Relaxed structures from a DFT study of Ga on W's site in free-standing monolayer 2H-WSe2

They can include metastable forms and reference structures, such as a clean host or a free molecule. Learned potentials proposed many of the starting structures, and made any amorphous part.

A slab (GaSe72W35, charge -2, net moment 1 μB), relaxed in rev-vdW-DF2:
108
Lattice="19.8263 0 0 -9.9132 17.1701 0 0 0 19" pbc="T T F"
Se 3.313 1.913 7.826
Se 6.617 1.903 7.824
Se 9.918 1.905 7.819
Se 13.226 1.899 7.823
Se -1.654 4.846 7.779
Se 1.66 4.823 7.797
Se 4.957 4.776 7.825
Se 8.264 4.768 7.822
Se 11.573 4.765 7.824
Se 14.881 4.766 7.823
Se -3.305 7.649 7.818
Se 3.306 7.646 7.814
Se 6.609 7.63 7.82
Se 9.916 7.629 7.822
Se 13.223 7.628 7.819
Se 0.003 7.655 7.823
Se -4.946 10.489 7.815
Se -1.649 10.498 7.813
Se 1.645 10.496 7.814
Se 4.944 10.483 7.814
Se 8.256 10.489 7.825
Se 11.574 10.488 7.824
Se -6.575 13.327 7.797
Se -3.294 13.348 7.824
Se -0.004 13.348 7.813
Se 3.285 13.339 7.823
Se 6.564 13.319 7.795
Se 9.913 13.345 7.827
Se -4.916 16.201 7.797
Se -1.644 16.209 7.815
Se 1.636 16.207 7.818
Se 4.888 16.179 7.777
Se 16.56 1.886 7.861
Se 0.002 2.006 7.864
Se -8.21 16.186 7.865
Se 8.174 16.163 7.859
W 3.411 0 9.499
Ga 19.817 0.004 9.497
W 4.964 2.863 9.5
W 8.27 2.859 9.5
W 11.57 2.853 9.5
W 14.877 2.857 9.5
W -1.659 3.023 9.502
W 1.725 2.97 9.501
W -0.004 5.749 9.501
W 6.612 5.727 9.501
W 9.917 5.721 9.5
W 13.227 5.723 9.5
W -3.291 5.75 9.5
W 3.297 5.755 9.501
W -4.955 8.59 9.5
W -1.653 8.604 9.5
W 1.659 8.601 9.5
W 4.954 8.586 9.5
W 8.259 8.58 9.5
W 11.572 8.578 9.5
W -6.581 11.441 9.5
W -3.295 11.439 9.5
W -0.003 11.448 9.5
W 3.293 11.432 9.5
W 6.577 11.437 9.5
W 9.916 11.44 9.5
W -8.206 14.217 9.499
W 8.2 14.191 9.499
W -4.946 14.302 9.5
W -1.641 14.304 9.5
W 1.635 14.299 9.5
W 4.931 14.298 9.499
W -3.286 17.149 9.5
W 3.287 17.144 9.5
W 6.465 17.095 9.499
W -0.004 17.166 9.5
Se 16.56 1.885 11.139
Se 0.002 2.008 11.139
Se -8.212 16.188 11.13
Se 8.176 16.165 11.136
Se 3.314 1.912 11.174
Se 6.617 1.903 11.177
Se 9.918 1.904 11.181
Se 13.226 1.899 11.177
Se -1.655 4.847 11.223
Se 1.66 4.824 11.205
Se 4.957 4.776 11.176
Se 8.264 4.768 11.179
Se 11.573 4.765 11.176
Se 14.881 4.766 11.177
Se -3.305 7.649 11.182
Se 3.306 7.646 11.186
Se 6.609 7.631 11.181
Se 9.916 7.63 11.178
Se 13.222 7.628 11.181
Se 0.003 7.655 11.178
Se -4.946 10.489 11.185
Se -1.649 10.499 11.187
Se 1.645 10.496 11.186
Se 4.944 10.483 11.186
Se 8.255 10.489 11.175
Se 11.573 10.488 11.176
Se -6.575 13.327 11.203
Se -3.295 13.349 11.176
Se -0.004 13.348 11.187
Se 3.285 13.339 11.177
Se 6.565 13.32 11.204
Se 9.913 13.345 11.172
Se -4.917 16.201 11.202
Se -1.644 16.209 11.185
Se 1.636 16.207 11.182
Se 4.889 16.179 11.222
